Relaxed point defects in In2Te2Ba (R-3m)

Each is one defect in a periodic cell, named by the atoms that it adds and removes. Nearby atoms may have rearranged, and its site needn't be the most stable one. Unless it was free, the lattice is the bulk crystal's, which may come from another functional.

Ba in place of one Te atom (Ba11In20Te19, charge +1, atomic moments summing to 0.3 μB), relaxed in r2SCAN:
50
Lattice="4.7764 5.5153 9.373 11.9409 -4.1365 0 7.1646 6.8941 -9.373" pbc="T T T"
Te 14.332 5.461 -7.257
Te 9.598 5.522 -7.232
In 11.925 4.131 -5.637
In 7.256 4.161 -5.62
In 16.788 4.169 -5.617
In 9.438 8.256 -5.601
In 14.663 0.871 -5.151
In 5.058 2.62 -3.844
In 9.571 2.737 -3.831
In 7.139 6.874 -3.779
In 16.831 6.914 -3.848
In 11.801 6.959 -3.845
In 14.206 3.197 -3.591
Te 7.212 1.414 -2.15
Te 11.925 1.408 -2.168
Te 16.742 1.377 -2.186
Te 9.518 5.481 -2.199
Te 11.984 9.591 -2.169
Te 19.121 5.417 -2.099
Te 14.299 5.623 -2.111
Ba 4.819 -0.059 -0.11
Ba 14.344 -0.055 -0.114
Ba 16.601 4.092 -0.089
Ba 9.561 -0.062 -0.033
Ba 11.874 4.117 -0.021
Ba 9.671 8.168 -0.046
Ba 19.104 8.2 -0.015
Ba 14.427 8.323 0.015
Ba 7.173 4.205 0.116
Te 11.968 -1.385 2.116
Te 4.691 2.578 2.08
Te 14.236 2.694 2.105
Te 12.161 6.863 2.102
Te 21.559 6.878 2.103
Te 9.615 2.596 2.155
Te 16.818 6.767 2.191
In 9.555 5.505 2.987
In 16.387 0.974 3.598
Ba 6.937 7.346 3.67
In 7.123 1.247 3.787
In 14.346 5.436 3.82
In 12.055 1.366 3.88
In 11.473 4.392 5.181
In 7.408 4.082 5.394
In 14.359 -0.018 5.671
In 16.376 4.138 5.767
Te 9.583 2.731 7.122
Te 7.232 6.822 7.148
Te 14.314 2.657 7.275
Ba 4.846 5.489 9.302

Ba in place of one In atom (Ba11In19Te20, charge +1), relaxed in r2SCAN:
50
Lattice="4.7764 5.5153 9.373 11.9409 -4.1365 0 7.1646 6.8941 -9.373" pbc="T T T"
Ba 19.081 2.752 -9.33
Te 14.214 5.551 -7.273
Te 16.741 1.389 -7.125
Te 9.498 5.538 -7.116
In 7.146 3.633 -5.612
In 16.292 4.401 -5.615
In 10.012 8.519 -5.583
In 11.856 4.108 -5.53
Ba 7.163 6.902 -4.36
In 14.293 2.702 -3.764
In 12.04 6.861 -3.76
In 4.709 2.742 -3.742
In 9.564 2.716 -3.733
In 16.766 6.963 -3.732
Te 16.664 1.342 -2.159
Te 9.618 5.513 -2.197
Te 19.116 5.558 -2.166
Te 7.155 1.348 -2.116
Te 11.924 1.327 -2.137
Te 2.334 1.368 -2.138
Te 14.362 5.537 -2.131
Te 11.955 9.659 -2.133
Ba 11.962 4.095 -0.058
Ba 7.221 4.171 -0.071
Ba 4.704 0.009 -0.017
Ba 9.555 -0.015 0.045
Ba 14.3 -0.007 0.031
Ba 16.734 4.126 -0.004
Ba 19.12 8.243 0.009
Ba 9.548 8.297 -0.006
Ba 14.34 8.302 0.035
Te 4.872 2.831 2.084
Te 9.577 2.77 2.132
Te 14.334 2.758 2.136
Te 11.93 6.79 2.086
Te 7.174 6.906 2.141
Te 16.725 6.888 2.16
Te 11.932 -1.425 2.25
In 7.248 1.427 3.811
In 11.945 1.376 3.795
In 16.729 1.44 3.787
In 9.499 5.467 3.82
In 14.387 5.461 3.803
In 19.103 5.5 3.797
In 14.329 0.092 5.619
In 7.127 4.14 5.613
In 11.953 4.145 5.579
In 16.721 4.13 5.597
Te 9.556 2.762 7.251
Te 14.336 2.768 7.258

In in place of one Te atom (Ba10In21Te19, charge +1), relaxed in r2SCAN:
50
Lattice="4.7764 5.5153 9.373 11.9409 -4.1365 0 7.1646 6.8941 -9.373" pbc="T T T"
Te 16.699 1.455 -7.205
Te 9.543 5.559 -7.197
Te 14.331 5.557 -7.23
In 7.166 4.176 -5.517
In 11.999 4.179 -5.547
In 16.626 4.195 -5.53
In 9.512 8.273 -5.513
In 14.336 2.425 -3.95
In 9.581 2.823 -3.78
In 4.703 2.855 -3.817
In 11.961 6.89 -3.747
In 16.704 6.864 -3.738
In 7.11 6.989 -3.738
Te 2.381 1.381 -2.15
Te 7.154 1.352 -2.18
Te 11.961 1.352 -2.178
Te 16.72 1.397 -2.089
Te 9.535 5.544 -2.099
Te 14.339 5.537 -2.111
Te 19.021 5.52 -2.112
Te 11.94 9.658 -2.129
Ba 11.92 -4.106 -0.003
Ba 4.761 0.009 -0.002
Ba 9.561 0.004 -0.039
Ba 14.312 -0.004 0.027
Ba 7.174 4.074 0
Ba 11.96 4.118 -0.009
Ba 16.696 4.166 0.049
Ba 9.548 8.345 -0.027
Ba 19.07 8.28 -0.006
Ba 14.318 8.289 0.052
Te 11.897 -1.379 2.188
Te 4.769 2.735 2.169
Te 9.605 2.724 2.17
Te 14.335 2.714 2.203
Te 11.942 6.887 2.151
Te 16.724 6.92 2.203
In 7.301 6.863 2.356
In 16.878 1.354 3.482
In 19.162 5.461 3.494
In 9.681 5.414 3.594
In 7.183 1.359 3.847
In 11.999 1.27 3.883
In 14.309 5.484 3.86
In 14.671 0.275 5.34
In 16.728 4.049 5.493
In 11.761 4.106 5.577
In 7.063 4.164 5.557
Te 9.494 2.773 7.234
Te 14.258 2.773 7.188

In in place of one Te atom (Ba10In21Te19, charge +3), relaxed in r2SCAN:
50
Lattice="4.7764 5.5153 9.373 11.9409 -4.1365 0 7.1646 6.8941 -9.373" pbc="T T T"
Te 14.323 5.541 -7.269
Te 9.561 5.554 -7.267
In 9.529 8.274 -5.666
In 16.742 4.15 -5.635
In 7.229 4.197 -5.645
In 11.953 4.17 -5.644
In 9.581 2.797 -3.855
In 4.973 2.889 -3.851
In 11.865 6.912 -3.865
In 16.706 6.915 -3.86
In 7.192 6.902 -3.833
In 14.318 2.9 -3.741
Te 7.195 1.337 -2.236
Te 11.938 1.394 -2.224
Te 16.749 1.44 -2.152
Te 9.529 5.54 -2.153
Te 14.326 5.537 -2.199
Te 11.932 9.655 -2.224
Te 19.09 5.481 -2.12
Ba 4.777 0 -0.076
Ba 14.328 0.002 -0.081
Ba 7.172 4.044 -0.111
Ba 9.633 8.305 -0.076
Ba 9.572 -0.011 -0.03
Ba 11.915 4.139 -0.046
Ba 16.634 4.185 -0.047
Ba 14.34 8.304 -0.022
Ba 19.099 8.274 0.006
Te 11.956 -1.373 2.096
Te 14.324 2.74 2.114
Te 4.777 2.774 2.099
Te 9.548 2.773 2.126
Te 11.94 6.902 2.132
Te 16.716 6.902 2.142
Te 21.507 6.895 2.117
In 7.137 1.308 3.705
In 11.933 1.341 3.699
In 14.287 5.527 3.723
In 16.333 1.166 3.875
In 9.964 5.288 3.867
In 19.119 5.934 3.857
In 7.206 6.834 3.962
In 7.212 3.915 5.529
In 16.571 4.241 5.528
In 14.156 -0.105 5.605
In 12.048 4.007 5.627
Te 7.177 6.898 7.066
Te 9.586 2.735 7.165
Te 14.304 2.726 7.172
Ba 16.733 1.397 9.31

In in place of one Te atom (Ba10In21Te19, charge -1), relaxed in r2SCAN:
50
Lattice="4.7764 5.5153 9.373 11.9409 -4.1365 0 7.1646 6.8941 -9.373" pbc="T T T"
Ba 7.169 6.904 -9.303
Te 16.705 1.403 -7.174
Te 14.335 5.531 -7.211
Te 9.57 5.556 -7.151
In 7.162 4.134 -5.498
In 12.01 4.125 -5.481
In 16.609 4.173 -5.459
In 9.488 8.329 -5.463
In 14.346 2.224 -4.044
In 4.697 2.663 -3.86
In 9.592 2.772 -3.754
In 11.974 6.937 -3.764
In 16.728 6.896 -3.702
In 7.098 6.959 -3.74
Te 16.699 1.307 -2.152
Te 7.166 1.327 -2.126
Te 2.389 1.37 -2.101
Te 11.966 1.39 -2.118
Te 9.535 5.524 -2.105
Te 19.063 5.511 -2.128
Te 14.307 5.598 -2.116
Te 11.977 9.688 -2.116
Ba 4.775 -0.003 0.042
Ba 9.578 -0.024 -0.015
Ba 14.322 0.005 0.05
Ba 7.161 4.104 -0.001
Ba 16.676 4.145 -0.026
Ba 11.947 4.152 0.007
Ba 9.547 8.315 -0.02
Ba 19.123 8.262 -0.017
Ba 14.33 8.302 0.061
In 7.176 6.889 2.027
Te 11.903 -1.354 2.218
Te 4.768 2.736 2.181
Te 9.595 2.729 2.158
Te 14.316 2.748 2.192
Te 11.957 6.889 2.178
Te 16.711 6.907 2.184
In 16.946 1.448 3.403
In 9.333 5.599 3.441
In 19.112 5.267 3.456
In 7.225 1.38 3.848
In 14.294 5.459 3.934
In 12.048 1.338 4.012
In 11.45 4.35 5.341
In 14.822 0.367 5.367
In 16.779 4.076 5.549
In 7.216 4.234 5.537
Te 14.408 2.732 7.274
Te 9.529 2.759 7.287

In in place of one Te atom (Ba10In21Te19, charge -3), relaxed in r2SCAN:
50
Lattice="4.7764 5.5153 9.373 11.9409 -4.1365 0 7.1646 6.8941 -9.373" pbc="T T T"
Ba 7.197 6.892 -9.306
Te 9.59 5.533 -7.175
Te 14.351 5.516 -7.222
In 16.647 4.142 -5.471
In 7.201 4.178 -5.547
In 12.051 4.106 -5.448
In 9.524 8.355 -5.437
In 14.361 2.144 -4.13
In 4.698 2.727 -3.877
In 9.581 2.759 -3.764
In 7.109 6.937 -3.72
In 11.979 6.902 -3.748
In 16.695 6.887 -3.688
Te 7.157 1.348 -2.14
Te 16.687 1.342 -2.127
Te 2.408 1.388 -2.088
Te 11.971 1.386 -2.095
Te 9.544 5.489 -2.121
Te 19.031 5.499 -2.118
Te 14.283 5.597 -2.078
Te 11.988 9.689 -2.119
Ba 4.793 -0.004 0.028
Ba 9.579 -0.037 -0.032
Ba 7.158 4.13 0.032
Ba 16.686 4.135 0.025
Ba 11.925 4.166 0.038
Ba 19.137 8.247 -0.018
Ba 9.526 8.285 0.005
Ba 14.353 8.306 0.044
Ba 14.342 0.022 0.071
In 7.158 6.899 1.981
Te 9.545 2.701 2.14
Te 11.936 -1.371 2.17
Te 4.78 2.718 2.18
Te 14.275 2.784 2.188
Te 11.971 6.941 2.166
Te 16.711 6.922 2.175
Te 21.528 6.916 2.166
In 17.024 1.567 3.519
In 19.056 5.146 3.546
In 9.229 5.66 3.512
In 7.216 1.373 3.834
In 14.266 5.443 3.912
In 12.024 1.35 4.035
In 11.418 4.409 5.217
In 14.865 0.322 5.295
In 7.115 4.252 5.526
In 16.734 4.077 5.583
Te 14.44 2.705 7.286
Te 9.562 2.767 7.269

In in place of one Te atom (Ba10In21Te19, charge +2, atomic moments summing to 0.4 μB), loosely relaxed in r2SCAN:
50
Lattice="4.7764 5.5153 9.373 11.9409 -4.1365 0 7.1646 6.8941 -9.373" pbc="T T T"
Te 14.319 5.539 -7.29
Te 9.566 5.575 -7.281
In 7.236 4.238 -5.619
In 11.965 4.186 -5.622
In 16.738 4.165 -5.628
In 9.521 8.252 -5.638
In 4.918 2.923 -3.878
In 9.581 2.81 -3.846
In 14.34 2.864 -3.804
In 7.166 6.938 -3.785
In 11.891 6.907 -3.809
In 16.698 6.88 -3.811
Te 7.192 1.36 -2.241
Te 11.94 1.395 -2.228
Te 11.912 9.62 -2.162
Te 16.774 1.467 -2.103
Te 9.521 5.547 -2.118
Te 19.069 5.464 -2.084
Te 14.323 5.561 -2.133
Ba 4.771 0.001 -0.117
Ba 14.326 -0.013 -0.106
Ba 7.169 4.037 -0.065
Ba 9.568 0.001 -0.044
Ba 11.925 4.128 -0.026
Ba 16.618 4.194 0.03
Ba 9.603 8.308 -0.011
Ba 14.343 8.314 0.007
Ba 19.1 8.271 0.004
Te 11.951 -1.381 2.088
Te 4.757 2.73 2.086
Te 14.311 2.704 2.135
Te 9.552 2.757 2.144
Te 11.939 6.901 2.147
Te 21.524 6.933 2.12
Te 16.733 6.917 2.177
In 7.125 1.285 3.731
In 11.923 1.316 3.734
In 14.29 5.517 3.735
In 7.194 6.862 3.659
In 16.456 1.145 3.824
In 9.925 5.311 3.841
In 19.179 5.832 3.854
In 7.164 3.939 5.487
In 16.6 4.225 5.507
In 14.218 -0.059 5.556
In 12.003 4.014 5.62
Te 7.175 6.906 6.95
Te 9.574 2.728 7.165
Te 14.301 2.738 7.163
Ba 4.807 5.539 9.283

In in place of one Te atom (Ba10In21Te19, charge -2, atomic moments summing to 0.5 μB), relaxed in r2SCAN:
50
Lattice="4.7764 5.5153 9.373 11.9409 -4.1365 0 7.1646 6.8941 -9.373" pbc="T T T"
Ba 7.186 6.903 -9.301
Te 9.583 5.541 -7.161
Te 14.343 5.523 -7.217
In 12.033 4.117 -5.469
In 7.184 4.161 -5.534
In 16.635 4.154 -5.478
In 9.506 8.344 -5.457
In 14.356 2.186 -4.078
In 4.706 2.701 -3.869
In 9.584 2.764 -3.763
In 11.98 6.918 -3.755
In 7.109 6.946 -3.73
In 16.706 6.886 -3.697
Te 7.159 1.343 -2.135
Te 16.697 1.321 -2.136
Te 2.407 1.38 -2.095
Te 11.969 1.387 -2.108
Te 9.537 5.506 -2.112
Te 19.053 5.505 -2.122
Te 14.295 5.596 -2.097
Te 11.984 9.682 -2.116
Ba 4.786 -0.003 0.042
Ba 9.579 -0.037 -0.019
Ba 7.155 4.112 0.018
Ba 16.673 4.145 -0.001
Ba 11.937 4.16 0.025
Ba 9.541 8.299 -0.005
Ba 19.135 8.259 -0.015
Ba 14.332 0.01 0.065
Ba 14.341 8.303 0.057
In 7.161 6.893 2.013
Te 9.565 2.718 2.147
Te 11.922 -1.357 2.198
Te 4.776 2.73 2.183
Te 14.292 2.768 2.191
Te 11.961 6.916 2.169
Te 16.711 6.917 2.179
Te 21.509 6.913 2.177
In 16.97 1.496 3.462
In 19.087 5.219 3.494
In 9.287 5.627 3.472
In 7.218 1.38 3.834
In 14.277 5.451 3.913
In 12.028 1.345 4.016
In 14.83 0.334 5.349
In 11.438 4.381 5.285
In 7.166 4.244 5.539
In 16.755 4.074 5.568
Te 14.421 2.72 7.276
Te 9.542 2.765 7.274

In in place of one Ba atom (Ba18In39Te38, charge -1), relaxed in r2SCAN:
95
Lattice="4.7764 -11.0306 9.373 -11.9409 -6.8941 9.373 4.7764 -13.7882 -9.373" pbc="T T T"
Te 2.411 -15.147 -7.223
In 0.019 -16.541 -5.593
In 4.767 -16.515 -5.601
In 2.412 -12.421 -5.602
In 2.394 -17.931 -3.797
In -0.007 -13.785 -3.8
In 4.765 -13.786 -3.797
In 2.378 -9.659 -3.804
Te -0.002 -19.324 -2.134
Te 4.782 -19.32 -2.138
Te -2.41 -15.168 -2.131
Te 2.382 -15.173 -2.144
Te -0.006 -11.028 -2.137
Te 2.387 -6.883 -2.141
Ba -2.445 -20.687 -0.005
Ba 2.388 -20.688 0.002
Ba 7.186 -20.73 0
Ba -4.802 -16.593 -0.008
Ba -0.013 -16.555 -0.008
Ba 4.776 -16.561 0.002
Ba -2.397 -12.414 -0.002
Ba 2.385 -12.412 0.001
Ba 0 -8.264 0.002
Te -0.011 -22.051 2.139
Te 4.78 -22.054 2.148
Te 2.382 -17.921 2.145
Te -4.774 -13.798 2.142
Te 0.002 -13.791 2.145
Te 4.781 -13.79 2.143
Te -2.38 -9.653 2.148
Te 2.394 -9.648 2.145
Te 0.009 -5.506 2.149
Te -4.794 -22.05 2.162
Te -7.162 -17.939 2.158
Te -2.391 -17.922 2.15
In -2.435 -23.413 3.768
In 2.383 -23.437 3.787
In -4.807 -19.327 3.769
In -0.002 -19.306 3.791
In 4.779 -19.271 3.814
In -7.166 -15.226 3.764
In -2.389 -15.168 3.794
In 2.397 -15.149 3.809
In -4.771 -11.037 3.793
In 0.022 -11.038 3.808
In -2.356 -6.905 3.811
In 2.413 -6.898 3.809
In -4.802 -24.813 5.563
In -0.032 -24.807 5.562
In -2.41 -20.675 5.565
In 2.383 -20.677 5.58
In -4.784 -16.566 5.563
In 0.001 -16.546 5.578
In 4.778 -16.49 5.608
In -7.167 -12.445 5.558
In -2.386 -12.407 5.581
In 2.42 -12.388 5.601
In -4.771 -8.275 5.584
In 0.048 -8.299 5.602
Te -2.397 -26.207 7.223
Te -4.782 -22.064 7.228
Te -0.007 -22.06 7.226
Te -7.169 -17.924 7.229
Te -2.389 -17.923 7.227
Te 2.386 -17.915 7.231
Te -4.77 -13.792 7.228
Te 0.004 -13.791 7.221
Te 4.775 -13.773 7.214
Te -7.168 -9.66 7.224
Te -2.375 -9.661 7.232
Te 2.409 -9.661 7.205
Ba -2.387 -23.449 9.371
Ba -4.773 -19.301 9.372
Ba 0.009 -19.299 9.375
Ba -7.164 -15.152 9.371
Ba -2.376 -15.158 9.38
Ba 2.416 -15.12 9.38
Ba -9.575 -10.984 9.372
Ba -4.774 -11.024 9.368
Ba 0.06 -11.024 9.374
Te -4.775 -24.831 11.515
Te -2.382 -20.685 11.51
Te -4.769 -16.538 11.516
Te 0.021 -16.544 11.504
Te -7.169 -12.392 11.511
Te -2.384 -12.386 11.503
In -4.766 -22.056 13.176
In -7.152 -17.924 13.171
In -2.381 -17.927 13.173
In -4.779 -13.78 13.168
In -4.799 -19.294 14.973
In -7.153 -15.193 14.97
In -2.404 -15.168 14.963
Te -4.797 -16.563 16.594
In -7.162 -17.925 18.737
